Relaxed point defects in PbSn2GeTe4 (R3m)

Each is one defect in a periodic cell, named by the atoms that it adds and removes. Nearby atoms may have rearranged, and its site needn't be the most stable one. Unless it was free, the lattice is the bulk crystal's, which may come from another functional.

One Pb vacancy (Ge7Pb6Sn14Te28, charge -2), relaxed in r2SCAN+rVV10:
55
Lattice="-11.0445 -3.8259 0 -8.8356 7.6519 0 -2.2089 -1.2753 -14.7259" pbc="T T T"
Pb -15.406 -1.342 -14.723
Pb -6.548 -1.313 -14.714
Pb -17.744 2.498 -14.688
Te -13.257 -2.51 -12.872
Te -8.849 -2.408 -12.917
Te -19.996 1.4 -12.877
Te -15.479 1.404 -12.949
Te -11.074 1.381 -12.917
Te -6.654 1.393 -12.926
Te -13.195 5.232 -12.871
Sn -13.274 -0.161 -10.961
Sn -17.787 0.048 -11.033
Sn -15.336 3.829 -11.011
Sn -11.029 -3.957 -10.932
Sn -8.822 -0.065 -10.882
Sn -4.388 -0.091 -10.948
Sn -11.047 3.762 -10.941
Te -15.512 -1.182 -9.154
Te -11.064 -1.189 -9.181
Te -6.659 -1.191 -9.171
Te -17.698 2.614 -9.156
Te -13.295 2.657 -9.15
Te -8.853 2.658 -9.192
Te -11.076 6.472 -9.178
Ge -13.286 -2.713 -7.411
Ge -8.799 -2.684 -7.389
Ge -15.43 1.099 -7.442
Ge -10.981 1.059 -7.38
Ge -6.525 1.111 -7.395
Ge -13.197 4.869 -7.36
Ge -8.706 4.935 -7.42
Te -8.855 0.038 -5.873
Te -6.63 3.877 -5.851
Te -11.086 -3.752 -5.849
Te -13.278 0.084 -5.845
Te -4.419 0.09 -5.843
Te -15.493 3.912 -5.842
Te -11.043 3.88 -5.844
Sn -11.012 -1.373 -3.912
Sn -17.655 2.463 -3.88
Sn -13.225 2.472 -3.895
Sn -11.031 6.27 -3.852
Sn -6.697 -1.383 -3.823
Sn -4.33 2.433 -3.835
Sn -8.81 2.601 -3.813
Te -8.915 -2.503 -2.126
Te -2.168 1.328 -2.102
Te -15.477 1.39 -2.12
Te -11.071 1.407 -2.109
Te -6.656 1.372 -2.09
Te -13.319 5.185 -2.097
Te -8.855 5.212 -2.136
Pb -8.855 -0.069 -0.028
Pb -6.638 3.83 -0.012
Pb -11.023 3.855 -0.025

One Sn vacancy (Ge7Pb7Sn13Te28, charge -2), relaxed in r2SCAN+rVV10:
55
Lattice="-11.0445 -3.8259 0 -8.8356 7.6519 0 -2.2089 -1.2753 -14.7259" pbc="T T T"
Pb -10.991 -1.335 -14.699
Pb -15.453 -1.186 -14.684
Pb -17.666 2.507 -14.685
Pb -11.091 6.327 -14.689
Te -13.267 -2.457 -12.881
Te -8.802 -2.479 -12.858
Te -19.92 1.381 -12.872
Te -15.483 1.392 -12.903
Te -11.056 1.397 -12.9
Te -6.66 1.388 -12.902
Te -13.316 5.187 -12.892
Sn -10.996 -3.888 -10.868
Sn -17.629 -0.056 -10.944
Sn -13.27 -0.068 -10.927
Sn -8.789 -0.1 -10.87
Sn -4.419 -0.103 -10.923
Sn -11.059 3.704 -10.875
Te -15.48 -1.165 -9.183
Te -11.082 -1.172 -9.181
Te -6.636 -1.236 -9.158
Te -17.677 2.617 -9.152
Te -13.287 2.6 -9.152
Te -8.839 2.651 -9.193
Te -11.069 6.473 -9.183
Ge -11.202 1.296 -7.494
Ge -8.578 5.048 -7.508
Ge -13.181 -2.763 -7.389
Ge -8.769 -2.785 -7.434
Ge -6.614 0.97 -7.41
Ge -15.406 1.12 -7.399
Ge -13.222 4.823 -7.414
Te -13.287 0.083 -5.869
Te -4.415 0.055 -5.853
Te -15.481 3.888 -5.864
Te -11.093 3.86 -5.857
Te -11.061 -3.787 -5.848
Te -8.861 0.081 -5.838
Te -6.607 3.931 -5.842
Sn -8.84 2.472 -3.959
Sn -10.985 -1.344 -3.899
Sn -6.659 -1.328 -3.942
Sn -4.397 2.448 -3.887
Sn -13.189 2.473 -3.919
Sn -11.068 6.317 -3.874
Sn -17.638 2.44 -3.849
Te -2.234 1.323 -2.175
Te -8.847 -2.433 -2.142
Te -15.471 1.357 -2.114
Te -11.058 1.36 -2.142
Te -6.666 1.382 -2.142
Te -13.304 5.192 -2.117
Te -8.866 5.202 -2.126
Pb -4.407 -0.043 -0.028
Pb -11.057 3.8 -0.008
Pb -6.615 3.821 -0.032

One Ge vacancy (Ge6Pb7Sn14Te28, charge -2), relaxed in r2SCAN+rVV10:
55
Lattice="-11.0445 -3.8259 0 -8.8356 7.6519 0 -2.2089 -1.2753 -14.7259" pbc="T T T"
Pb -17.66 2.52 -14.695
Te -13.279 -2.481 -12.941
Te -8.832 -2.401 -12.915
Te -19.91 1.402 -12.9
Te -15.478 1.383 -12.884
Te -11.073 1.393 -12.907
Te -6.654 1.402 -12.905
Te -13.283 5.218 -12.891
Sn -11.068 -3.893 -10.89
Sn -17.667 -0.066 -10.915
Sn -8.776 -0.094 -10.876
Sn -4.387 -0.089 -10.914
Sn -13.246 0.052 -10.879
Sn -15.439 3.723 -10.856
Sn -11.08 3.737 -10.894
Te -15.499 -1.174 -9.165
Te -11.079 -1.172 -9.165
Te -17.705 2.647 -9.153
Te -13.291 2.584 -9.168
Te -8.873 2.649 -9.175
Te -11.062 6.488 -9.168
Te -6.622 -1.205 -9.139
Ge -13.173 -2.738 -7.412
Ge -15.396 1.101 -7.396
Ge -11.005 1.086 -7.374
Ge -6.545 1.074 -7.37
Ge -8.774 -2.755 -7.336
Ge -8.787 4.837 -7.322
Te -11.058 -3.757 -5.852
Te -8.851 0.077 -5.865
Te -13.271 0.086 -5.847
Te -4.407 0.089 -5.84
Te -15.505 3.883 -5.829
Te -11.033 3.871 -5.84
Te -6.614 3.882 -5.841
Sn -17.565 2.517 -3.957
Sn -8.921 2.564 -3.974
Sn -10.999 -1.362 -3.885
Sn -6.6 -1.392 -3.945
Sn -4.427 2.421 -3.874
Sn -13.232 2.489 -3.924
Sn -11.022 6.21 -3.94
Te -11.077 1.394 -2.15
Te -13.28 5.206 -2.16
Te -8.854 -2.471 -2.13
Te -15.478 1.422 -2.112
Te -6.651 1.365 -2.083
Te -2.202 1.366 -2.142
Te -8.883 5.164 -2.125
Pb -4.44 0.002 -0.081
Pb -6.629 3.822 -0.061
Pb -13.249 -0.04 -0.025
Pb -8.813 -0.027 -0.025
Pb -0.022 -0.003 -0.026
Pb -11.027 3.812 -0.038

One Te vacancy (Ge7Pb7Sn14Te27, charge +2), loosely relaxed in r2SCAN+rVV10:
55
Lattice="-11.0445 -3.8259 0 -8.8356 7.6519 0 -2.2089 -1.2753 -14.7259" pbc="T T T"
Pb -11.059 -1.305 -14.708
Pb -6.603 -1.268 -14.711
Pb -13.253 2.511 -14.697
Pb -8.818 2.533 -14.657
Te -13.267 -2.466 -12.861
Te -8.869 -2.453 -12.905
Te -19.909 1.358 -12.926
Te -15.45 1.379 -12.873
Te -11.066 1.368 -12.856
Te -6.621 1.416 -12.87
Te -13.269 5.209 -12.906
Sn -10.948 -3.895 -10.988
Sn -13.336 -0.02 -10.994
Sn -17.719 -0.057 -10.893
Sn -8.772 -0.073 -10.906
Sn -4.443 -0.119 -10.94
Sn -11.023 3.73 -10.909
Sn -15.433 3.759 -10.868
Te -10.999 -1.231 -9.154
Te -13.255 2.648 -9.16
Te -8.863 2.635 -9.165
Te -17.699 2.68 -9.164
Te -11.106 6.438 -9.171
Te -6.649 -1.222 -9.124
Te -15.518 -1.136 -9.132
Ge -9.144 -2.585 -7.577
Ge -12.925 5.035 -7.575
Ge -15.429 1.023 -7.406
Ge -6.584 1.044 -7.354
Ge -8.739 4.883 -7.372
Ge -13.268 -2.71 -7.336
Ge -10.973 1.12 -7.347
Te -11.138 -3.727 -5.875
Te -13.247 0.041 -5.868
Te -4.42 0.045 -5.851
Te -10.981 3.898 -5.899
Te -8.854 0.052 -5.847
Te -6.639 3.857 -5.833
Sn -8.82 2.439 -3.97
Sn -11.029 -1.372 -3.887
Sn -17.587 2.481 -3.865
Sn -13.34 2.525 -3.934
Sn -4.354 2.45 -3.933
Sn -11.019 6.283 -3.874
Sn -6.595 -1.363 -3.774
Te -6.64 1.214 -2.267
Te -11.182 1.457 -2.232
Te -8.744 5.2 -2.208
Te -8.861 -2.447 -2.056
Te -15.491 1.312 -2.113
Te -2.217 1.363 -2.139
Te -13.231 5.234 -2.058
Pb -15.46 3.769 -0.058
Pb -13.22 -0.041 -0.019
Pb -8.847 7.637 -0.034

One Te vacancy (Ge7Pb7Sn14Te27, charge -2), loosely relaxed in r2SCAN+rVV10:
55
Lattice="-11.0445 -3.8259 0 -8.8356 7.6519 0 -2.2089 -1.2753 -14.7259" pbc="T T T"
Pb -6.661 -1.289 -14.722
Pb -11.18 -1.242 -14.691
Te -8.918 -2.428 -12.955
Te -15.542 1.427 -12.954
Te -13.395 -2.455 -12.909
Te -19.947 1.418 -12.946
Te -11.137 1.428 -12.91
Te -6.686 1.395 -12.916
Te -13.304 5.289 -12.901
Sn -13.282 -0.051 -10.964
Sn -15.464 3.781 -10.968
Sn -11.141 -3.964 -10.859
Sn -8.822 -0.136 -10.935
Sn -17.651 -0.04 -10.949
Sn -11.083 3.908 -10.847
Te -17.716 2.7 -9.27
Te -15.532 -1.199 -9.218
Te -11.13 -1.161 -9.22
Te -6.645 -1.202 -9.194
Te -8.917 2.593 -9.243
Te -13.307 2.659 -9.232
Sn -10.747 6.272 -8.916
Ge -12.997 5.05 -7.581
Ge -13.249 -2.844 -7.508
Ge -8.622 -2.584 -7.501
Ge -15.444 1.033 -7.472
Ge -6.586 1.042 -7.482
Ge -11.054 1.053 -7.42
Ge -8.946 4.65 -7.42
Te -11.144 -3.712 -5.875
Te -13.317 0.129 -5.854
Te -8.901 0.074 -5.9
Te -4.497 0.093 -5.888
Te -6.701 3.919 -5.889
Te -15.505 3.953 -5.882
Te -11.104 3.869 -5.849
Sn -11.087 -1.328 -3.97
Sn -17.692 2.603 -4.029
Sn -11.032 6.358 -3.964
Sn -6.66 -1.376 -3.916
Sn -13.309 2.476 -3.913
Sn -8.867 2.484 -3.868
Sn -4.483 2.499 -3.93
Te -8.932 -2.415 -2.164
Te -15.583 1.42 -2.199
Te -11.143 1.387 -2.173
Te -6.707 1.403 -2.181
Te -2.291 1.415 -2.199
Te -8.92 5.222 -2.218
Te -13.321 5.248 -2.15
Pb -15.509 3.832 -0.092
Pb -13.308 -0.009 -0.044
Pb -0.053 0.013 -0.026
Pb -6.667 3.811 -0.015
Pb -11.068 3.987 -0.007

One Te vacancy (Ge7Pb7Sn14Te27, charge -4), loosely relaxed in r2SCAN+rVV10:
55
Lattice="-11.0445 -3.8259 0 -8.8356 7.6519 0 -2.2089 -1.2753 -14.7259" pbc="T T T"
Pb -10.986 6.309 -14.695
Te -13.255 -2.468 -12.903
Te -19.846 1.347 -12.869
Te -11.028 1.318 -12.897
Te -15.448 1.376 -12.922
Te -6.621 1.368 -12.856
Te -13.245 5.134 -12.929
Te -8.847 -2.469 -12.848
Sn -13.179 -0.084 -10.89
Sn -8.797 -0.064 -10.919
Sn -15.448 3.788 -10.887
Sn -11.04 3.807 -10.867
Sn -11.007 -3.939 -10.849
Sn -17.584 -0.108 -10.843
Sn -4.385 -0.049 -10.841
Te -15.428 -1.28 -9.164
Te -11.047 -1.204 -9.153
Te -6.633 -1.198 -9.157
Te -17.651 2.64 -9.158
Te -8.853 2.626 -9.152
Te -11.034 6.391 -9.156
Te -13.267 2.606 -9.147
Ge -8.598 -2.856 -7.274
Ge -13.148 -2.525 -7.28
Ge -10.906 1.057 -7.338
Ge -6.483 1.145 -7.329
Ge -8.91 4.924 -7.307
Ge -13.224 4.759 -7.239
Ge -15.353 1.242 -7.09
Te -11.03 -3.792 -5.819
Te -13.214 -0.009 -5.793
Te -8.79 0.046 -5.815
Te -4.401 0.074 -5.785
Sn -15.378 3.727 -5.803
Te -11.052 3.822 -5.792
Te -6.641 3.839 -5.826
Sn -6.492 -1.676 -3.956
Sn -17.397 2.514 -3.943
Sn -10.955 6.257 -3.859
Sn -10.999 -1.323 -3.825
Sn -8.816 2.398 -3.783
Sn -4.36 2.496 -3.841
Te -8.816 -2.525 -2.143
Te -11.082 1.305 -2.113
Te -6.604 1.327 -2.108
Te -2.191 1.338 -2.122
Te -15.404 1.358 -2.072
Te -13.199 5.129 -2.083
Te -8.813 5.186 -2.111
Pb -8.885 0.041 -0.092
Pb -10.96 3.755 -0.086
Pb -6.509 3.812 -0.134
Pb -4.423 -0.115 -0.016
Pb -13.223 0.007 -0.015
Pb -15.411 3.778 -0.032

One interstitial Pb atom (Ge7Pb8Sn14Te28, charge +2), loosely relaxed in r2SCAN+rVV10:
57
Lattice="-11.0445 -3.8259 0 -8.8356 7.6519 0 -2.2089 -1.2753 -14.7259" pbc="T T T"
Pb -8.848 2.586 -14.707
Te -13.294 -2.553 -13.05
Te -6.662 1.278 -12.98
Te -8.853 -2.519 -12.895
Te -15.48 1.237 -12.879
Te -11.082 1.315 -12.918
Te -19.829 1.354 -12.937
Te -13.273 5.149 -12.897
Sn -15.512 3.773 -11.389
Sn -11.066 -3.776 -11.033
Sn -13.232 -0.093 -10.992
Sn -8.836 0.032 -10.999
Sn -4.384 -0.049 -10.958
Sn -10.916 3.794 -10.989
Sn -17.682 -0.078 -10.949
Te -17.967 2.43 -9.36
Te -12.95 2.372 -9.417
Te -6.655 -0.976 -9.319
Te -15.468 -1.23 -9.166
Te -11.084 6.406 -9.157
Te -11.005 -1.285 -9.121
Te -8.84 2.567 -9.106
Pb -15.38 3.713 -8.118
Ge -11.065 1.312 -7.494
Ge -8.705 4.972 -7.457
Ge -13.149 -2.629 -7.392
Ge -6.634 1.132 -7.408
Ge -15.463 0.782 -7.288
Ge -12.862 5.311 -7.287
Ge -9.164 -2.3 -7.226
Te -13.294 -0.015 -5.871
Te -4.4 0.004 -5.87
Te -11.059 3.83 -5.87
Te -11.078 -3.772 -5.832
Te -8.86 0.043 -5.832
Te -6.65 3.841 -5.843
Te -15.562 3.921 -5.185
Sn -13.238 2.546 -3.897
Sn -10.998 -1.329 -3.823
Sn -6.61 -1.15 -3.791
Sn -17.708 2.442 -3.814
Sn -4.365 2.57 -3.797
Sn -11.075 6.314 -3.808
Sn -8.825 2.564 -3.704
Te -2.23 1.262 -2.151
Te -8.867 -2.503 -2.094
Te -15.486 1.275 -2.12
Te -11.023 1.284 -2.065
Te -13.27 5.122 -2.137
Te -8.96 5.093 -2.056
Te -6.632 1.409 -2.037
Pb -13.267 -0.095 -0.099
Pb -8.902 0.019 -0.097
Pb -4.403 0.014 -0.052
Pb -15.456 3.817 -0.064
Pb -19.792 3.803 -0.048
Pb -11.03 3.777 -0.025

One interstitial Pb atom (Ge7Pb8Sn14Te28, charge -2), loosely relaxed in r2SCAN+rVV10:
57
Lattice="-11.0445 -3.8259 0 -8.8356 7.6519 0 -2.2089 -1.2753 -14.7259" pbc="T T T"
Pb -10.979 -1.273 -14.722
Pb -17.637 2.585 -14.718
Pb -6.543 -1.242 -14.638
Pb -8.744 2.672 -14.565
Te -13.262 -2.536 -12.953
Te -15.457 1.309 -12.896
Te -8.822 -2.456 -12.802
Te -6.602 1.402 -12.8
Te -13.194 5.055 -12.85
Te -10.951 1.32 -12.745
Te -19.952 1.437 -12.749
Sn -4.371 -0.154 -10.956
Sn -13.236 -0.054 -11.016
Sn -11.046 -3.84 -10.885
Sn -8.803 -0.099 -10.866
Sn -17.62 -0.031 -10.945
Sn -15.476 3.777 -10.928
Sn -11.021 3.817 -10.935
Te -15.478 -1.328 -9.252
Te -17.718 2.571 -9.267
Te -11.09 -1.204 -9.215
Te -13.326 2.466 -9.228
Te -8.833 2.604 -9.196
Te -6.524 -1.316 -9.104
Te -11.105 6.451 -9.091
Ge -8.933 -2.682 -7.568
Ge -11.081 1.276 -7.589
Ge -13.061 4.857 -7.596
Ge -15.423 1.032 -7.516
Ge -6.525 1.25 -7.515
Ge -13.225 -2.564 -7.434
Ge -8.767 4.825 -7.402
Te -9.016 -0.071 -6.193
Te -15.886 3.496 -6.097
Te -10.883 3.686 -5.951
Te -13.28 0.053 -5.885
Te -4.37 0.46 -5.896
Te -6.644 3.787 -5.856
Te -11.146 -3.856 -5.848
Pb -13.898 5.228 -4.756
Sn -11.02 -1.386 -4.013
Sn -13.133 2.318 -3.883
Sn -8.717 2.279 -3.932
Sn -17.658 2.533 -3.913
Sn -7.231 -0.51 -3.839
Sn -4.391 2.629 -3.804
Sn -10.916 6.287 -3.722
Te -8.807 -2.434 -2.164
Te -2.185 1.289 -2.18
Te -11.018 1.248 -2.102
Te -15.441 1.459 -2.091
Te -8.847 5.022 -2.089
Te -6.482 1.537 -1.745
Te -13.181 5.211 -1.617
Pb -10.956 3.703 -0.06
Pb -13.24 -0.011 -0.012
Pb -8.822 7.613 -0.02

One interstitial Pb atom (Ge7Pb8Sn14Te28, charge -4), loosely relaxed in r2SCAN+rVV10:
57
Lattice="-11.0445 -3.8259 0 -8.8356 7.6519 0 -2.2089 -1.2753 -14.7259" pbc="T T T"
Pb -13.194 2.545 -14.711
Pb -15.438 -1.278 -14.64
Te -8.874 -2.433 -13.6
Te -13.352 5.281 -13.225
Te -19.909 1.357 -12.955
Te -13.127 -2.633 -12.871
Te -15.461 1.334 -12.842
Te -11.022 1.308 -12.803
Te -6.635 1.299 -12.746
Sn -4.343 0.073 -11.063
Sn -16.497 4.062 -11.078
Sn -10.62 -3.8 -10.979
Sn -13.276 -0.081 -11.027
Sn -10.782 3.735 -10.998
Sn -8.752 -0.68 -10.894
Sn -17.661 0.013 -10.899
Pb -13.626 4.591 -9.997
Te -15.552 -1.254 -9.158
Te -10.709 6.512 -9.211
Te -11.044 -1.257 -8.989
Te -8.771 2.61 -9.017
Te -13.22 1.933 -8.899
Te -6.733 -0.819 -8.815
Te -17.589 2.443 -8.747
Ge -8.789 4.981 -7.475
Ge -12.985 -2.769 -7.406
Ge -8.789 -2.511 -7.347
Ge -15.436 1.138 -7.322
Ge -11.056 1.114 -7.32
Ge -6.623 1.446 -7.296
Ge -13.277 5.148 -7.179
Te -4.374 0.075 -5.801
Te -11.154 3.827 -5.826
Te -15.453 3.855 -5.805
Te -10.985 -3.767 -5.724
Te -13.229 -0.014 -5.709
Te -8.75 0.058 -5.74
Te -6.7 3.936 -5.622
Sn -10.99 -1.258 -3.958
Sn -13.241 2.534 -3.965
Sn -4.424 2.525 -3.972
Sn -6.57 -1.258 -3.936
Sn -8.905 2.613 -3.904
Sn -11.046 6.388 -3.918
Sn -17.597 2.504 -3.835
Te -6.734 1.372 -2.192
Te -2.142 1.355 -2.248
Te -8.791 -2.462 -2.144
Te -15.452 1.185 -2.098
Te -11.214 1.379 -2.126
Te -8.821 5.097 -2.066
Te -13.22 5.168 -2.121
Pb -8.963 0.094 -0.333
Pb -4.372 0.168 -0.329
Pb -11.05 -3.773 -0.166
Pb -15.438 3.736 -0.221
Pb -6.638 3.84 -0.04

One interstitial Pb atom (Ge7Pb8Sn14Te28, charge -1, atomic moments summing to 0.5 μB), relaxed in r2SCAN+rVV10:
57
Lattice="-11.0445 -3.8259 0 -8.8356 7.6519 0 -2.2089 -1.2753 -14.7259" pbc="T T T"
Pb -15.465 -1.318 -14.721
Pb -11.003 -1.26 -14.694
Pb -11.034 6.328 -14.694
Pb -6.544 -1.289 -14.581
Pb -8.751 2.673 -14.547
Te -13.27 -2.484 -12.953
Te -8.855 -2.483 -12.853
Te -15.463 1.317 -12.929
Te -19.958 1.445 -12.752
Te -10.977 1.368 -12.791
Te -6.603 1.399 -12.812
Te -13.2 5.074 -12.83
Sn -17.598 -0.036 -10.955
Sn -13.218 -0.043 -11.002
Sn -11.056 -3.872 -10.892
Sn -8.786 -0.122 -10.91
Sn -4.402 -0.136 -10.922
Sn -15.475 3.729 -10.921
Sn -11.008 3.778 -10.915
Te -15.485 -1.291 -9.266
Te -17.722 2.549 -9.295
Te -6.587 -1.281 -9.159
Te -11.095 -1.188 -9.248
Te -13.307 2.525 -9.198
Te -8.817 2.594 -9.21
Te -11.094 6.462 -9.092
Ge -8.991 -2.71 -7.564
Ge -11.046 1.227 -7.566
Ge -6.529 1.19 -7.555
Ge -15.448 1.038 -7.474
Ge -12.848 4.794 -7.503
Ge -13.16 -2.589 -7.419
Ge -8.716 4.787 -7.423
Te -8.973 -0.151 -6.24
Te -15.893 3.566 -6.132
Te -4.362 0.448 -5.956
Te -11.163 -3.834 -5.851
Te -13.285 0.083 -5.889
Te -10.839 3.696 -5.937
Te -6.636 3.795 -5.854
Pb -13.949 5.348 -4.745
Sn -11.055 -1.412 -4.002
Sn -17.642 2.497 -3.952
Sn -13.142 2.361 -3.904
Sn -7.334 -0.502 -3.795
Sn -4.365 2.584 -3.827
Sn -8.647 2.26 -3.737
Sn -10.921 6.263 -3.684
Te -8.872 -2.408 -2.158
Te -2.198 1.298 -2.193
Te -15.441 1.469 -2.166
Te -11.057 1.277 -2.13
Te -8.826 5.095 -2.041
Te -6.465 1.575 -1.733
Te -13.212 5.216 -1.674
Pb -10.965 3.729 -0.085
Pb -15.43 3.793 -0.008

One interstitial Pb atom (Ge7Pb8Sn14Te28, charge -3, atomic moments summing to 0.5 μB), relaxed in r2SCAN+rVV10:
57
Lattice="-11.0445 -3.8259 0 -8.8356 7.6519 0 -2.2089 -1.2753 -14.7259" pbc="T T T"
Pb -13.18 2.51 -14.723
Pb -15.434 -1.264 -14.62
Te -8.889 -2.457 -13.644
Te -13.328 5.253 -13.283
Te -13.145 -2.597 -12.858
Te -19.892 1.322 -12.893
Te -15.474 1.358 -12.866
Te -11.013 1.301 -12.795
Te -6.634 1.313 -12.747
Sn -16.607 4.065 -11.151
Sn -4.325 0.171 -11.061
Sn -13.237 -0.075 -10.954
Sn -10.774 3.691 -10.972
Sn -10.699 -3.842 -10.938
Sn -8.775 -0.683 -10.882
Sn -17.629 -0.011 -10.9
Pb -13.748 4.704 -10.203
Te -10.787 6.496 -9.167
Te -15.514 -1.235 -9.14
Te -11.079 -1.235 -8.987
Te -8.772 2.626 -9.038
Te -13.208 2.086 -8.905
Te -6.764 -0.872 -8.803
Te -17.625 2.476 -8.747
Ge -8.799 4.988 -7.451
Ge -12.993 -2.787 -7.403
Ge -8.77 -2.607 -7.308
Ge -11.066 1.121 -7.331
Ge -15.407 1.2 -7.319
Ge -6.566 1.357 -7.239
Ge -13.197 5.158 -7.247
Te -4.371 0.025 -5.808
Te -15.434 3.877 -5.806
Te -11.15 3.867 -5.808
Te -11.004 -3.776 -5.712
Te -13.241 -0.005 -5.719
Te -8.75 0.062 -5.734
Te -6.68 3.9 -5.649
Sn -10.99 -1.266 -3.96
Sn -13.228 2.527 -3.974
Sn -6.579 -1.258 -3.925
Sn -17.596 2.483 -3.856
Sn -4.382 2.51 -3.932
Sn -8.884 2.601 -3.927
Sn -11.021 6.374 -3.87
Te -13.155 -2.451 -2.22
Te -8.803 -2.465 -2.16
Te -11.219 1.365 -2.155
Te -6.753 1.39 -2.185
Te -15.449 1.174 -2.108
Te -8.807 5.121 -2.067
Te -13.234 5.155 -2.113
Pb -8.982 0.099 -0.349
Pb -4.371 0.165 -0.335
Pb -15.408 3.702 -0.208
Pb -10.982 -3.784 -0.116
Pb -6.639 3.836 -0.034

One interstitial Sn atom (Ge7Pb7Sn15Te28, charge +2), loosely relaxed in r2SCAN+rVV10:
57
Lattice="-11.0445 -3.8259 0 -8.8356 7.6519 0 -2.2089 -1.2753 -14.7259" pbc="T T T"
Pb -13.229 2.507 -14.722
Pb -8.844 2.603 -14.709
Te -13.308 -2.547 -13.037
Te -6.667 1.283 -12.981
Te -8.847 -2.501 -12.88
Te -15.482 1.26 -12.885
Te -11.067 1.32 -12.918
Te -19.832 1.371 -12.941
Te -13.277 5.164 -12.9
Sn -15.515 3.757 -11.3
Sn -11.082 -3.775 -11.03
Sn -17.68 -0.078 -10.965
Sn -13.212 -0.11 -10.977
Sn -8.827 0.021 -10.969
Sn -10.916 3.808 -10.994
Sn -4.407 -0.059 -10.937
Te -13.002 2.399 -9.426
Te -17.911 2.461 -9.378
Te -6.664 -1.052 -9.284
Te -15.471 -1.209 -9.172
Te -11.109 6.401 -9.158
Te -10.986 -1.29 -9.121
Te -8.842 2.581 -9.127
Sn -15.366 3.613 -8.065
Ge -11.051 1.294 -7.492
Ge -8.72 4.956 -7.459
Ge -13.133 -2.656 -7.395
Ge -6.642 1.115 -7.405
Ge -15.46 0.817 -7.304
Ge -12.941 5.262 -7.284
Ge -9.074 -2.348 -7.224
Te -13.295 0.004 -5.881
Te -4.413 0.003 -5.883
Te -8.866 0.052 -5.856
Te -11.062 3.832 -5.887
Te -6.644 3.845 -5.854
Te -11.057 -3.77 -5.836
Te -15.561 3.955 -5.257
Sn -13.251 2.538 -3.892
Sn -10.993 -1.327 -3.818
Sn -6.605 -1.142 -3.783
Sn -17.69 2.451 -3.82
Sn -4.37 2.563 -3.795
Sn -11.075 6.316 -3.835
Sn -8.833 2.559 -3.715
Te -2.226 1.265 -2.165
Te -8.868 -2.499 -2.093
Te -15.488 1.287 -2.125
Te -11.038 1.313 -2.076
Te -13.26 5.134 -2.148
Te -8.956 5.113 -2.08
Te -6.642 1.42 -2.042
Pb -13.284 -0.087 -0.095
Pb -8.904 0.01 -0.076
Pb -4.4 -0.001 -0.054
Pb -19.802 3.806 -0.039
Pb -15.441 3.831 -0.049

One interstitial Sn atom (Ge7Pb7Sn15Te28, charge +4), loosely relaxed in r2SCAN+rVV10:
57
Lattice="-11.0445 -3.8259 0 -8.8356 7.6519 0 -2.2089 -1.2753 -14.7259" pbc="T T T"
Te -13.197 5.104 -12.85
Te -13.316 -2.489 -12.802
Te -8.819 -2.5 -12.846
Te -19.745 1.335 -12.808
Te -15.443 1.3 -12.778
Te -11.017 1.279 -12.784
Te -6.635 1.29 -12.75
Sn -10.93 3.888 -11.289
Sn -11.12 -3.645 -11.222
Sn -15.515 3.868 -11.236
Sn -4.499 -0.137 -11.142
Sn -8.866 0.007 -11.083
Sn -13.29 0.093 -11.068
Sn -17.665 -0.003 -11.044
Te -12.958 2.769 -9.207
Te -15.425 -1.522 -9.069
Te -11.049 -1.254 -9.066
Te -17.889 2.728 -9.131
Te -10.985 6.368 -9.064
Te -6.616 -1.264 -9.05
Te -8.825 2.544 -9.042
Sn -15.423 2.434 -7.906
Ge -13.163 -2.711 -7.576
Ge -6.784 1.121 -7.586
Ge -11.045 1.33 -7.574
Ge -13.191 5.384 -7.553
Ge -9.041 -2.398 -7.543
Ge -8.945 4.995 -7.538
Ge -15.47 0.022 -6.975
Te -11.007 -3.812 -5.735
Te -13.167 -0.065 -5.689
Te -8.85 0.024 -5.713
Te -4.377 0.038 -5.734
Te -11.062 3.817 -5.745
Te -6.698 3.713 -5.601
Te -15.447 3.993 -5.594
Sn -11.077 6.386 -4.068
Sn -17.694 2.542 -3.993
Sn -13.292 2.577 -4.002
Sn -10.964 -1.438 -3.912
Sn -6.625 -1.004 -3.948
Sn -9.035 2.507 -3.921
Sn -4.412 2.513 -3.783
Te -13.211 5.12 -2.059
Te -8.777 -2.516 -2.036
Te -15.477 1.279 -2.03
Te -11.093 1.261 -2.007
Te -6.648 1.323 -1.97
Te -2.163 1.267 -1.999
Te -8.836 5.122 -2.016
Pb -11.058 3.804 -0.253
Pb -15.396 3.874 -0.262
Pb -11.003 -3.812 -0.214
Pb -13.341 -0.022 -0.19
Pb -8.934 0.013 -0.175
Pb -4.432 0.022 -0.245
Pb -6.686 3.943 -0.179
